Relaxed point defects in Bi24V2O41 (P222)

Each is one defect in a periodic cell, named by the atoms that it adds and removes. Nearby atoms may have rearranged, and its site needn't be the most stable one. Unless it was free, the lattice is the bulk crystal's, which may come from another functional.

S in place of one V atom (Bi24O41SV, charge -1), loosely relaxed in r2SCAN:
67
Lattice="0 -10.2655 0 -10.2714 0 0 0 0 -10.322" pbc="T T T"
Bi -7.018 -8.49 -10.265
O -7.646 -3.744 -10.261
O -5.133 -0.064 -10.306
Bi -6.819 -1.628 -10.233
O -7.553 -6.409 -10.105
Bi -3.541 -8.647 -10.035
O -0.952 -0.948 -9.634
O -5.248 -2.542 -9.021
O -5.077 -7.683 -8.823
Bi -3.118 -5.02 -8.673
O -8.681 -8.747 -8.603
Bi -9.83 -3.255 -8.565
Bi -10.228 -7.083 -8.443
Bi -6.792 -5.192 -8.444
O -1.816 -8.238 -8.26
O -8.177 -1.805 -8.296
O -1.192 -5.095 -7.884
O -3.667 -0.001 -7.768
O -8.71 -4.867 -7.667
O -3.024 -3.025 -7.465
O -6.377 -10.1 -7.431
Bi -1.71 -10.031 -7.058
Bi -4.807 -1.752 -7.089
O -6.958 -6.913 -6.953
Bi -8.426 -0.031 -7.042
Bi -5.28 -8.317 -6.822
O -0.045 -2.548 -6.609
O -10.078 -7.464 -6.377
O -4.069 -6.083 -6.141
O -6.091 -4.052 -6.105
Bi -1.825 -3.382 -5.666
O -2.418 -8.948 -5.327
Bi -8.32 -6.784 -5.254
O -2.596 -1.44 -5.282
V -5.096 -5.101 -5.148
O -7.722 -1.31 -5.058
O -7.629 -8.742 -4.939
Bi -1.779 -6.99 -4.858
Bi -8.518 -3.228 -4.931
O -4.098 -4.104 -4.18
O -6.064 -6.102 -4.11
O -0.079 -2.706 -3.861
O -0.07 -7.724 -3.709
Bi -1.904 -0.413 -3.464
Bi -8.53 -9.934 -3.354
Bi -5.582 -1.87 -3.402
Bi -5.002 -8.5 -3.176
O -3.096 -7.351 -3.112
O -7.352 -3.145 -3.025
O -3.871 -0.056 -2.805
O -1.444 -5.238 -2.608
O -6.62 -0.133 -2.592
O -9.005 -5.305 -2.365
O -2.282 -2.209 -2.272
O -8.301 -8.262 -1.89
Bi -0.484 -3.383 -1.883
Bi -3.404 -5.516 -1.816
Bi -10.135 -7.03 -1.737
Bi -7.058 -4.918 -1.651
O -5.226 -2.6 -1.412
O -9.723 -1.076 -1.259
O -1.18 -9.596 -1.16
O -5.133 -7.717 -1.231
Bi -3.508 -1.796 -0.31
S -0.133 -0.072 -0.284
O -2.664 -6.568 -0.099
O -2.679 -3.88 -0.131

S in place of one V atom (Bi24O41SV, atomic moments summing to 0.9 μB), loosely relaxed in r2SCAN:
67
Lattice="0 -10.2655 0 -10.2714 0 0 0 0 -10.322" pbc="T T T"
Bi -6.933 -8.451 -10.292
O -7.688 -3.779 -10.25
O -5.414 -10.118 -10.187
Bi -6.92 -1.677 -10.21
O -7.504 -6.385 -10.118
Bi -3.476 -8.583 -10.049
O -1.087 -0.977 -9.642
O -5.252 -2.477 -9.048
O -5.037 -7.634 -8.846
O -8.455 -8.822 -8.714
Bi -3.128 -5.007 -8.651
Bi -10.226 -7.073 -8.467
Bi -9.854 -3.279 -8.528
Bi -6.792 -5.187 -8.421
O -1.821 -8.255 -8.309
O -8.156 -1.852 -8.251
O -1.16 -5.184 -7.971
O -3.66 -0.015 -7.794
O -8.744 -4.937 -7.685
O -2.997 -3.068 -7.449
O -6.304 -10.139 -7.276
Bi -1.704 -10.055 -7.08
Bi -4.8 -1.754 -7.091
O -6.934 -6.934 -6.967
Bi -8.369 -0.033 -7.03
Bi -5.218 -8.3 -6.843
O -0.059 -2.593 -6.573
O -10.041 -7.55 -6.434
O -4.045 -6.04 -6.166
O -6.114 -4.062 -6.085
Bi -1.856 -3.375 -5.596
O -2.417 -8.957 -5.349
Bi -8.31 -6.801 -5.286
O -2.61 -1.433 -5.271
V -5.095 -5.101 -5.151
O -7.783 -1.296 -5.067
O -7.645 -8.752 -4.922
Bi -1.755 -7.01 -4.885
Bi -8.547 -3.225 -4.92
O -4.104 -4.106 -4.168
O -6.048 -6.132 -4.126
O -0.097 -2.688 -3.839
O -0.05 -7.734 -3.717
Bi -5.604 -1.858 -3.409
Bi -1.914 -0.395 -3.447
Bi -8.541 -9.931 -3.338
Bi -5.011 -8.506 -3.217
O -3.092 -7.336 -3.159
O -7.383 -3.104 -3.01
O -3.876 -0.049 -2.756
O -1.429 -5.23 -2.594
O -6.608 -0.106 -2.617
O -8.996 -5.299 -2.382
O -2.271 -2.208 -2.245
O -8.28 -8.275 -1.857
Bi -3.409 -5.538 -1.87
Bi -0.461 -3.386 -1.869
Bi -10.122 -7.02 -1.751
Bi -7.053 -4.895 -1.666
O -5.252 -2.573 -1.419
O -5.109 -7.678 -1.285
O -1.206 -9.604 -1.169
O -9.71 -1.047 -1.141
Bi -3.489 -1.843 -0.356
S -0.211 -0.068 -0.219
O -2.651 -6.563 -0.126
O -2.698 -3.828 -0.107

Ru in place of one Bi atom (Bi23O41RuV2, charge -1), loosely relaxed in r2SCAN:
67
Lattice="0 -10.2655 0 -10.2714 0 0 0 0 -10.322" pbc="T T T"
V -9.902 -10.198 -10.311
O -2.644 -3.735 -10.255
Bi -6.816 -1.558 -10.273
O -2.754 -6.472 -10.205
Bi -3.701 -8.581 -10.069
O -8.502 -9.354 -9.699
O -5.144 -2.426 -9.053
O -5.396 -7.744 -8.997
O -0.49 -0.675 -8.981
Bi -7.122 -5.418 -8.729
Bi -9.953 -3.127 -8.577
Bi -3.42 -4.852 -8.533
Bi -0.496 -6.89 -8.408
O -8.122 -2.019 -8.256
O -2.244 -8.126 -8.063
O -9.024 -5.009 -7.917
O -1.484 -5.143 -7.735
O -3.788 -0.018 -7.655
O -6.456 -10.214 -7.476
O -3.065 -2.996 -7.283
O -7.337 -7.175 -7.203
Bi -4.941 -1.756 -7.063
Bi -5.5 -8.341 -6.957
Bi -8.474 -0.24 -7.036
Bi -1.853 -9.906 -6.92
O -0.061 -2.591 -6.564
O -0.027 -7.603 -6.461
O -4.154 -6.054 -6.258
O -6.143 -4.065 -6.11
Bi -1.824 -3.348 -5.518
Bi -8.499 -6.954 -5.356
O -7.852 -1.366 -5.287
V -5.157 -5.146 -5.193
O -7.806 -8.909 -5.074
O -2.519 -8.923 -5.051
Bi -8.438 -3.35 -4.978
O -2.529 -1.408 -5.049
Bi -1.777 -6.975 -4.646
O -6.165 -6.229 -4.301
O -4.153 -4.218 -4.126
O -10.219 -2.72 -3.84
O 0 -7.757 -3.666
Bi -5.308 -1.962 -3.445
Bi -8.435 -10.065 -3.316
Bi -1.798 -0.318 -3.333
O -7.155 -3.119 -3.184
Bi -4.968 -8.539 -3.149
O -3.077 -7.289 -2.915
O -6.436 -0.202 -2.864
O -8.895 -5.249 -2.616
O -3.733 -0.011 -2.566
O -1.395 -5.172 -2.497
O -2.049 -2.135 -2.088
O -8.022 -8.359 -2.004
Bi -0.236 -3.435 -1.881
Bi -6.976 -4.958 -1.794
Bi -3.333 -5.437 -1.695
Bi -9.79 -7.107 -1.643
O -5.057 -2.547 -1.419
O -5.183 -7.612 -1.247
O -9.288 -1.167 -1.053
O -0.66 -9.175 -0.933
Bi -3.384 -1.772 -0.312
Ru -6.825 -8.384 -0.213
O -5.493 -10.027 -0.102
O -7.805 -6.517 -0.133
O -7.629 -3.811 -0.108

Ru in place of one Bi atom (Bi23O41RuV2, charge +1, atomic moments summing to 1.9 μB), loosely relaxed in r2SCAN:
67
Lattice="0 -10.2655 0 -10.2714 0 0 0 0 -10.322" pbc="T T T"
V -9.892 -10.185 -10.313
O -2.756 -6.462 -10.2
O -2.633 -3.732 -10.198
Bi -6.941 -1.799 -10.185
Bi -3.575 -8.443 -10.028
O -8.508 -9.312 -9.675
O -5.407 -7.785 -9.031
O -5.171 -2.44 -9.003
O -0.454 -0.646 -8.982
Bi -7.116 -5.424 -8.674
Bi -10.087 -3.19 -8.525
Bi -0.483 -6.88 -8.408
Bi -3.437 -4.797 -8.447
O -8.187 -2.109 -8.25
O -2.297 -8.117 -8.116
O -9.067 -5.053 -7.968
O -1.477 -5.125 -7.722
O -3.847 -10.25 -7.624
O -6.514 -10.249 -7.546
O -7.386 -7.189 -7.25
O -3.079 -2.972 -7.222
Bi -8.533 -0.276 -7.081
Bi -5.579 -8.397 -6.981
Bi -4.969 -1.745 -7.022
Bi -1.912 -9.88 -6.878
O -0.09 -7.618 -6.46
O -0.08 -2.609 -6.522
O -4.157 -6.059 -6.246
O -6.117 -4.05 -6.095
Bi -8.532 -6.951 -5.386
Bi -1.831 -3.311 -5.437
O -7.882 -1.353 -5.297
V -5.164 -5.161 -5.179
O -7.802 -8.897 -5.128
O -2.557 -8.889 -5.023
Bi -8.424 -3.344 -4.969
O -2.526 -1.364 -4.997
Bi -1.772 -6.957 -4.62
O -6.21 -6.24 -4.319
O -4.17 -4.273 -4.063
O -10.188 -2.708 -3.811
O -10.254 -7.769 -3.661
Bi -8.361 -10.097 -3.403
Bi -5.246 -1.983 -3.399
Bi -1.767 -0.295 -3.265
Bi -4.875 -8.53 -3.2
O -7.123 -3.118 -3.173
O -6.354 -0.168 -3.011
O -3.043 -7.263 -2.858
O -8.84 -5.3 -2.62
O -3.7 -10.247 -2.483
O -1.329 -5.172 -2.451
O -7.99 -8.393 -1.96
O -2.025 -2.134 -2.044
Bi -6.907 -4.982 -1.879
Bi -0.187 -3.406 -1.849
Bi -9.778 -7.1 -1.675
Bi -3.28 -5.371 -1.701
O -5.044 -2.556 -1.365
O -5.233 -7.629 -1.281
O -9.303 -1.171 -1.028
O -0.685 -9.183 -0.893
Ru -6.802 -8.405 -0.272
Bi -3.368 -1.778 -0.27
O -5.845 -9.963 -0.233
O -7.661 -6.587 -0.097
O -7.62 -3.901 -0.141

Ru in place of one Bi atom (Bi23O41RuV2, charge +3, atomic moments summing to 1.8 μB), loosely relaxed in r2SCAN:
67
Lattice="0 -10.2655 0 -10.2714 0 0 0 0 -10.322" pbc="T T T"
O -7.06 -9.537 -10.254
Bi -3.173 -8.535 -10.179
O -7.594 -6.599 -10.223
O -2.632 -3.857 -10.213
V -0.145 -0.086 -10.188
Bi -7.048 -1.814 -10.058
O -5.235 -7.778 -9.291
O -1.202 -1.115 -9.276
O -9.624 -9.37 -9.028
O -5.25 -2.569 -8.955
Bi -0.211 -7.067 -8.451
Bi -6.934 -5.243 -8.389
Bi -3.264 -4.99 -8.443
Bi -10.094 -3.349 -8.425
O -2.113 -8.24 -8.259
O -8.263 -2.058 -8.218
O -1.316 -5.262 -7.744
O -8.896 -5.041 -7.735
O -3.803 -0.135 -7.707
O -6.493 -0.021 -7.613
Bi -5.417 -8.466 -7.25
O -7.188 -7.151 -7.271
O -3.082 -3.139 -7.211
Bi -1.858 -10.084 -6.975
Bi -4.932 -1.874 -7.001
Bi -8.489 -0.211 -6.974
O -10.173 -7.689 -6.468
O -0.101 -2.625 -6.466
O -6.1 -4.284 -6.337
O -4.013 -6.19 -6.112
Bi -8.37 -6.902 -5.413
Bi -1.874 -3.35 -5.377
O -2.485 -8.936 -5.174
V -5.095 -5.193 -5.221
O -7.848 -1.276 -5.156
O -7.645 -8.849 -5.104
O -2.525 -1.377 -5.051
Bi -1.681 -7.003 -4.884
Bi -8.521 -3.236 -4.877
O -6.096 -6.167 -4.217
O -4.169 -4.114 -4.236
O -10.158 -7.666 -3.746
O -10.212 -2.558 -3.721
Bi -4.69 -8.526 -3.565
Bi -8.246 -9.935 -3.342
Bi -5.199 -1.824 -3.343
Bi -1.699 -0.338 -3.289
O -2.959 -7.241 -3.051
O -7.144 -2.956 -3.123
O -6.258 -10.256 -2.859
O -3.666 -10.198 -2.64
O -8.803 -5.111 -2.59
O -1.204 -5.138 -2.445
O -7.858 -8.03 -2.048
O -2.057 -2.12 -2.021
Bi -6.838 -4.678 -1.904
Bi -9.838 -6.847 -1.839
Bi -3.18 -5.407 -1.805
Bi -0.18 -3.28 -1.754
O -5.132 -7.772 -1.526
O -5.081 -2.602 -1.386
O -1.123 -9.334 -0.89
O -9.365 -1.083 -0.81
Ru -6.638 -7.991 -0.501
Bi -3.369 -1.903 -0.172
O -2.549 -6.548 -0.076
O -7.695 -3.835 -0.093

Ru in place of one Bi atom (Bi23O41RuV2, charge -3), loosely relaxed in r2SCAN:
67
Lattice="0 -10.2655 0 -10.2714 0 0 0 0 -10.322" pbc="T T T"
O -5.799 -9.646 -10.297
O -7.626 -3.948 -10.271
Bi -3.849 -8.47 -10.168
Bi -6.872 -1.79 -10.213
V -0.033 -0.072 -10.221
O -1.286 -0.961 -9.437
O -9.525 -9.491 -8.953
O -5.085 -2.445 -9.027
Bi -3.15 -4.948 -8.673
O -4.866 -7.441 -8.634
Bi -6.821 -5.828 -8.632
Bi -0.156 -7.128 -8.505
Bi -9.677 -3.468 -8.533
O -2.011 -8.204 -8.248
O -8.044 -2.063 -8.2
O -1.229 -5.271 -7.904
O -8.766 -5.271 -7.825
O -3.753 -0.058 -7.706
O -2.919 -3.054 -7.311
O -6.356 -0.03 -7.298
Bi -1.734 -9.998 -7.145
O -7.109 -7.374 -7.048
Bi -4.822 -1.871 -7.028
Bi -5.2 -8.5 -6.821
Bi -8.336 -0.405 -6.737
O -10.177 -2.738 -6.553
O -10.133 -7.761 -6.507
O -6.096 -4.257 -6.346
O -4.036 -6.143 -6.115
Bi -1.755 -3.27 -5.487
O -2.523 -8.902 -5.38
Bi -8.448 -7.125 -5.232
V -5.11 -5.106 -5.241
O -7.541 -1.657 -5.196
O -2.471 -1.319 -5.157
Bi -1.896 -6.923 -5.022
O -7.814 -9.08 -4.831
Bi -8.464 -3.485 -4.756
O -4.17 -3.959 -4.363
O -6.087 -6.063 -4.166
O -0.202 -7.648 -3.799
O -10.183 -2.568 -3.777
Bi -2.012 -0.078 -3.419
Bi -5.526 -1.863 -3.347
Bi -5.274 -8.31 -3.155
O -3.092 -7.119 -3.242
O -7.13 -3.263 -3.073
Bi -8.696 -9.891 -2.838
O -3.96 -10.089 -2.669
O -1.388 -5.036 -2.624
O -8.134 -7.313 -2.533
O -9.101 -4.917 -2.43
O -6.776 -0.42 -2.313
O -2.149 -1.926 -2.182
Bi -10.167 -6.78 -1.891
Bi -3.399 -5.433 -1.856
Bi -0.387 -3.249 -1.808
Bi -7.106 -5.245 -1.713
O -5.079 -2.59 -1.397
O -4.846 -7.163 -1.305
Ru -7.036 -8.685 -1.218
O -0.68 -9.271 -1.085
O -9.294 -1.208 -0.753
Bi -3.389 -1.728 -0.291
O -7.571 -6.926 -0.055
O -2.579 -6.403 -0.095
O -2.556 -3.657 -0.007

Ru in place of one Bi atom (Bi23O41RuV2, charge -2, atomic moments summing to 1 μB), loosely relaxed in r2SCAN:
67
Lattice="0 -10.2655 0 -10.2714 0 0 0 0 -10.322" pbc="T T T"
O -5.088 -10.231 -10.253
Bi -3.477 -8.522 -10.235
O -2.624 -3.756 -10.235
V -0.103 -0.102 -10.153
Bi -6.838 -1.748 -10.109
O -9.358 -9.299 -9.256
O -5.095 -7.656 -9.035
O -1.135 -0.928 -9.022
O -5.114 -2.564 -8.9
Bi -7.039 -5.423 -8.728
Bi -0.389 -6.957 -8.606
Bi -3.347 -4.898 -8.547
Bi -10.001 -3.232 -8.466
O -2.145 -8.229 -8.27
O -8.176 -2.134 -8.05
O -8.969 -5.096 -7.922
O -1.406 -5.21 -7.8
O -6.548 -10.211 -7.713
O -3.809 -0.055 -7.52
O -7.276 -7.21 -7.395
Bi -5.442 -8.441 -7.103
O -3.11 -3.093 -7.145
Bi -8.495 -0.213 -6.979
Bi -1.833 -9.932 -6.93
Bi -4.915 -1.849 -6.928
O -10.258 -7.628 -6.643
O -0.11 -2.609 -6.485
O -4.119 -6.137 -6.176
O -6.105 -4.12 -6.204
Bi -8.527 -6.895 -5.576
O -7.774 -8.85 -5.351
Bi -1.858 -3.284 -5.346
O -2.565 -8.801 -5.178
V -5.126 -5.124 -5.202
O -7.677 -1.194 -5.144
O -2.533 -1.329 -5.031
Bi -8.421 -3.185 -4.895
Bi -1.845 -6.857 -4.83
O -6.122 -6.153 -4.22
O -4.113 -4.142 -4.216
O -10.26 -7.582 -3.941
O -10.179 -2.593 -3.777
Ru -7.507 -9.836 -3.661
Bi -4.932 -8.373 -3.488
Bi -1.812 -0.211 -3.262
Bi -5.57 -1.604 -3.158
O -7.211 -3.129 -3.099
O -3 -7.132 -3.016
O -3.813 -10.131 -2.666
O -8.839 -5.3 -2.62
O -1.356 -5.008 -2.566
O -7.863 -8.24 -2.377
O -2.037 -2.028 -2.053
Bi -9.681 -7.167 -1.955
O -6.919 -0.417 -1.929
Bi -3.261 -5.294 -1.76
Bi -6.914 -4.953 -1.829
Bi -0.248 -3.291 -1.814
O -5.179 -7.744 -1.448
O -5.125 -2.58 -1.241
O -1.04 -9.493 -0.991
O -9.448 -1.333 -0.559
Bi -6.802 -8.726 -0.367
O -7.689 -6.518 -0.146
O -7.608 -3.808 -0.11
Bi -3.464 -1.709 -0.128
O -2.667 -6.421 -0.014

Ru in place of one Bi atom (Bi23O41RuV2, atomic moments summing to 1 μB), loosely relaxed in r2SCAN:
67
Lattice="0 -10.2655 0 -10.2714 0 0 0 0 -10.322" pbc="T T T"
V -9.884 -10.195 -10.301
Bi -6.857 -1.637 -10.263
O -2.752 -6.483 -10.203
O -2.639 -3.747 -10.246
Bi -3.616 -8.536 -10.034
O -8.465 -9.377 -9.664
O -5.161 -2.417 -9.052
O -5.36 -7.749 -9.004
O -0.47 -0.654 -8.979
Bi -7.113 -5.417 -8.728
Bi -9.983 -3.152 -8.566
Bi -3.416 -4.839 -8.501
Bi -0.484 -6.887 -8.417
O -8.132 -2.044 -8.263
O -2.266 -8.126 -8.091
O -9.03 -5.03 -7.944
O -1.473 -5.141 -7.731
O -3.8 -0.004 -7.665
O -6.46 -10.22 -7.484
O -3.063 -2.984 -7.279
O -7.341 -7.183 -7.229
Bi -4.949 -1.743 -7.06
Bi -8.481 -0.248 -7.058
Bi -5.512 -8.348 -6.958
Bi -1.871 -9.9 -6.905
O -0.055 -2.604 -6.554
O -0.046 -7.614 -6.466
O -4.151 -6.046 -6.259
O -6.141 -4.06 -6.1
Bi -1.827 -3.336 -5.503
Bi -8.499 -6.953 -5.38
O -7.855 -1.36 -5.289
V -5.159 -5.149 -5.19
O -7.784 -8.899 -5.095
O -2.526 -8.919 -5.041
Bi -8.439 -3.344 -4.984
O -2.522 -1.388 -5.042
Bi -1.757 -6.984 -4.621
O -6.173 -6.24 -4.309
O -4.161 -4.232 -4.105
O -10.213 -2.714 -3.838
O -10.243 -7.773 -3.659
Bi -8.399 -10.068 -3.36
Bi -5.283 -1.968 -3.436
Bi -1.79 -0.317 -3.315
Bi -4.925 -8.54 -3.182
O -7.141 -3.118 -3.18
O -3.061 -7.295 -2.891
O -6.403 -0.189 -2.904
O -8.867 -5.271 -2.629
O -1.376 -5.178 -2.494
O -3.721 0 -2.532
O -2.052 -2.146 -2.087
O -8.004 -8.388 -1.974
Bi -0.228 -3.43 -1.881
Bi -6.948 -4.944 -1.845
Bi -3.311 -5.426 -1.696
Bi -9.764 -7.097 -1.645
O -5.054 -2.555 -1.409
O -5.189 -7.636 -1.257
O -9.335 -1.17 -1.047
O -0.653 -9.152 -0.862
Bi -3.377 -1.79 -0.307
Ru -6.779 -8.396 -0.227
O -5.617 -10.007 -0.081
O -7.769 -6.585 -0.101
O -7.628 -3.86 -0.124

Ru in place of one Bi atom (Bi23O41RuV2, charge +2, atomic moments summing to 0.9 μB), loosely relaxed in r2SCAN:
67
Lattice="0 -10.2655 0 -10.2714 0 0 0 0 -10.322" pbc="T T T"
O -7.593 -6.521 -10.305
O -7.055 -9.574 -10.248
Bi -3.228 -8.518 -10.165
O -2.636 -3.847 -10.217
V -0.142 -0.088 -10.199
Bi -7.049 -1.814 -10.071
O -1.212 -1.113 -9.291
O -5.196 -7.761 -9.231
O -9.64 -9.364 -9.031
O -5.233 -2.544 -8.962
Bi -0.231 -7.063 -8.46
Bi -6.957 -5.3 -8.49
Bi -3.278 -4.981 -8.442
Bi -10.089 -3.347 -8.436
O -2.127 -8.229 -8.236
O -8.263 -2.049 -8.225
O -1.325 -5.252 -7.753
O -8.908 -5.069 -7.789
O -3.801 -0.124 -7.687
O -6.48 -0.011 -7.589
O -7.196 -7.171 -7.286
Bi -5.404 -8.457 -7.206
O -3.083 -3.135 -7.208
Bi -1.846 -10.074 -6.984
Bi -4.933 -1.873 -6.997
Bi -8.473 -0.207 -6.96
O -10.165 -7.681 -6.478
O -0.097 -2.644 -6.472
O -6.079 -4.252 -6.298
O -4 -6.156 -6.129
Bi -8.367 -6.9 -5.428
Bi -1.873 -3.355 -5.374
O -2.443 -8.942 -5.175
V -5.083 -5.173 -5.214
O -7.827 -1.293 -5.171
O -7.655 -8.852 -5.104
O -2.523 -1.381 -5.054
Bi -1.669 -7.006 -4.856
Bi -8.506 -3.244 -4.881
O -6.087 -6.17 -4.226
O -4.153 -4.103 -4.216
O -10.142 -7.68 -3.741
O -10.211 -2.572 -3.734
Bi -4.744 -8.507 -3.498
Bi -8.268 -9.888 -3.303
Bi -5.23 -1.827 -3.345
Bi -1.717 -0.322 -3.295
O -2.957 -7.245 -3.053
O -7.154 -2.978 -3.117
O -6.28 -10.258 -2.831
O -3.68 -10.206 -2.637
O -8.82 -5.126 -2.595
O -1.246 -5.112 -2.483
O -7.872 -8.03 -2.08
O -2.059 -2.116 -2.032
Bi -6.859 -4.728 -1.895
Bi -9.781 -6.896 -1.811
Bi -3.201 -5.418 -1.801
Bi -0.202 -3.304 -1.774
O -5.07 -7.768 -1.48
O -5.08 -2.596 -1.391
O -1.095 -9.347 -0.921
O -9.35 -1.09 -0.804
Ru -6.621 -8.027 -0.457
Bi -3.369 -1.892 -0.186
O -2.546 -6.544 -0.059
O -7.7 -3.84 -0.093

Mn in place of one Bi atom (Bi23MnO41V2, charge +4), loosely relaxed in r2SCAN:
67
Lattice="0 -10.2655 0 -10.2714 0 0 0 0 -10.322" pbc="T T T"
O -6.716 -9.266 -10.244
O -2.639 -3.859 -10.206
V -0.119 -0.063 -10.208
Bi -7.034 -1.759 -10.069
Bi -3.297 -8.49 -9.957
O -1.131 -1.064 -9.206
O -9.459 -9.352 -9.144
O -5.26 -2.54 -8.977
O -4.832 -7.503 -8.803
Bi -0.17 -7.074 -8.455
Bi -3.269 -5.028 -8.441
Bi -10.072 -3.38 -8.418
Bi -6.877 -5.34 -8.324
O -8.254 -2.066 -8.258
O -1.998 -8.308 -8.24
O -6.486 -10.261 -7.734
O -1.316 -5.304 -7.739
O -8.866 -5.074 -7.744
O -3.796 -0.122 -7.682
O -7.187 -7.19 -7.233
O -3.098 -3.117 -7.183
Bi -8.483 -0.186 -7.097
Bi -5.396 -8.482 -7.045
Bi -4.964 -1.86 -7.017
Bi -1.855 -10.124 -6.918
O -10.199 -7.715 -6.467
O -6.107 -4.36 -6.396
O -0.089 -2.684 -6.446
O -4.014 -6.237 -6.051
Bi -8.426 -6.967 -5.371
Bi -1.904 -3.332 -5.373
O -7.82 -1.353 -5.277
O -2.599 -8.901 -5.158
V -5.121 -5.232 -5.206
O -7.735 -8.931 -5.145
Bi -1.754 -6.964 -4.958
O -2.511 -1.356 -4.989
Bi -8.536 -3.305 -4.907
O -6.125 -6.22 -4.231
O -4.223 -4.145 -4.217
O -10.257 -7.612 -3.767
O -10.119 -2.493 -3.692
Bi -4.598 -8.53 -3.605
Bi -8.254 -10.258 -3.543
Bi -5.129 -1.839 -3.338
O -7.131 -2.932 -3.169
Bi -1.678 -0.302 -3.207
O -2.98 -7.187 -3.039
O -6.27 -0.028 -2.956
O -3.67 -10.187 -2.6
O -8.803 -5.146 -2.596
O -1.22 -5.115 -2.407
O -8.039 -8.256 -2.019
O -2.015 -2.089 -1.983
Bi -10.065 -6.75 -1.887
Bi -6.847 -4.631 -1.901
Bi -3.205 -5.367 -1.748
Bi -0.114 -3.199 -1.72
O -5.45 -7.628 -1.567
O -5.065 -2.568 -1.361
O -1.118 -9.341 -0.886
Mn -6.891 -8.006 -0.859
O -9.391 -1.094 -0.877
O -7.718 -3.745 -0.154
O -7.47 -6.71 -0.052
Bi -3.352 -1.892 -0.129
O -2.569 -6.542 -0.047

Mn in place of one Bi atom (Bi23MnO41V2, charge +2, atomic moments summing to 1.9 μB), loosely relaxed in r2SCAN:
67
Lattice="0 -10.2655 0 -10.2714 0 0 0 0 -10.322" pbc="T T T"
O -7.017 -9.458 -10.307
O -7.537 -6.599 -10.301
Bi -3.291 -8.509 -10.161
O -2.64 -3.847 -10.212
V -0.151 -0.098 -10.189
Bi -7.054 -1.743 -10.064
O -5.245 -7.741 -9.268
O -1.211 -1.139 -9.285
O -9.66 -9.37 -9.016
O -5.243 -2.515 -8.972
Bi -6.958 -5.319 -8.514
Bi -10.096 -3.341 -8.453
Bi -0.249 -7.063 -8.449
Bi -3.288 -4.979 -8.432
O -2.156 -8.223 -8.236
O -8.281 -2.025 -8.238
O -1.331 -5.241 -7.752
O -8.909 -5.069 -7.828
O -3.815 -0.114 -7.687
O -6.505 -0.015 -7.611
Bi -5.432 -8.454 -7.252
O -7.226 -7.173 -7.286
O -3.089 -3.124 -7.208
Bi -1.863 -10.057 -6.979
Bi -4.943 -1.869 -7.005
Bi -8.496 -0.198 -6.964
O -10.185 -7.672 -6.461
O -0.092 -2.646 -6.483
O -6.063 -4.249 -6.312
O -3.985 -6.15 -6.142
Bi -8.365 -6.9 -5.419
Bi -1.865 -3.355 -5.386
V -5.075 -5.181 -5.225
O -7.851 -1.281 -5.164
O -2.443 -8.945 -5.149
O -7.654 -8.848 -5.087
O -2.512 -1.382 -5.052
Bi -8.491 -3.247 -4.895
Bi -1.664 -7.014 -4.811
O -6.09 -6.183 -4.255
O -4.148 -4.129 -4.205
O -10.127 -7.688 -3.708
O -10.2 -2.6 -3.742
Bi -4.753 -8.521 -3.476
Bi -5.201 -1.85 -3.358
Bi -8.248 -9.899 -3.293
Bi -1.708 -0.326 -3.284
O -7.134 -2.988 -3.137
O -2.972 -7.256 -3.016
O -6.264 -0.025 -2.858
O -3.675 -10.221 -2.631
O -8.786 -5.136 -2.566
O -1.21 -5.149 -2.438
O -7.796 -8.024 -2.052
O -2.05 -2.137 -2.036
Bi -6.818 -4.704 -1.878
Bi -9.734 -6.902 -1.782
Bi -3.187 -5.404 -1.792
Bi -0.18 -3.312 -1.776
O -5.161 -7.795 -1.471
O -5.074 -2.603 -1.398
O -1.114 -9.378 -0.911
O -9.346 -1.093 -0.794
Mn -6.634 -7.981 -0.523
Bi -3.362 -1.89 -0.19
O -7.665 -3.804 -0.095
O -2.589 -6.543 -0.047

Mn in place of one Bi atom (Bi23MnO41V2, atomic moments summing to 3.8 μB), loosely relaxed in r2SCAN:
67
Lattice="0 -10.2655 0 -10.2714 0 0 0 0 -10.322" pbc="T T T"
V -0.151 -0.069 -10.263
O -2.724 -3.846 -10.153
O -5.848 -9.44 -9.859
Bi -7.029 -1.57 -9.854
O -5.287 -7.04 -9.5
O -1.127 -1.166 -9.335
O -9.519 -9.39 -9.155
O -5.297 -2.527 -8.87
Bi -7.026 -5.323 -8.626
Bi -0.319 -7.131 -8.54
Bi -3.349 -5.082 -8.416
Bi -10.152 -3.431 -8.391
O -2.175 -8.305 -8.284
O -8.395 -2.116 -8.171
Bi -5.533 -8.657 -7.833
O -8.988 -5.166 -7.809
O -1.386 -5.358 -7.748
O -6.654 -0.268 -7.568
O -3.836 -0.275 -7.631
O -7.318 -7.327 -7.537
O -3.139 -3.222 -7.143
Bi -1.896 -10.052 -7.02
Bi -4.969 -1.967 -6.868
Bi -8.607 -0.331 -6.842
O -10.162 -7.783 -6.559
O -0.151 -2.747 -6.41
O -6.078 -4.319 -6.248
O -3.881 -6.099 -6.071
Bi -8.321 -6.991 -5.616
Bi -1.926 -3.398 -5.301
O -2.355 -8.95 -5.174
O -7.7 -8.939 -5.153
V -5.064 -5.223 -5.179
O -7.871 -1.389 -5.13
O -2.568 -1.429 -4.967
Bi -1.556 -7.012 -4.895
Bi -8.509 -3.343 -4.742
O -6.041 -6.31 -4.263
O -4.226 -4.12 -4.127
O -10.026 -7.656 -3.75
O -10.233 -2.595 -3.673
Bi -4.71 -8.436 -3.588
Bi -8.287 -9.89 -3.266
Bi -5.226 -1.775 -3.255
Bi -1.723 -0.335 -3.253
O -2.855 -7.203 -3.146
O -7.162 -2.915 -3.055
O -6.269 -10.195 -2.862
O -3.655 -10.129 -2.586
O -8.748 -5.082 -2.567
O -1.243 -5.057 -2.486
O -7.897 -8.215 -1.866
O -2.094 -2.088 -1.944
Bi -9.66 -6.882 -1.779
Bi -3.217 -5.448 -1.836
O -4.93 -7.613 -1.663
Bi -6.83 -4.633 -1.715
Bi -0.251 -3.29 -1.704
O -5.149 -2.433 -1.26
O -9.398 -0.979 -0.983
O -1.199 -9.333 -0.911
Mn -6.562 -7.832 -0.403
Bi -3.432 -8.46 -0.148
O -2.481 -6.55 -0.121
O -7.705 -6.315 -0.149
Bi -3.391 -1.877 -0.054
O -7.691 -3.629 -0.043
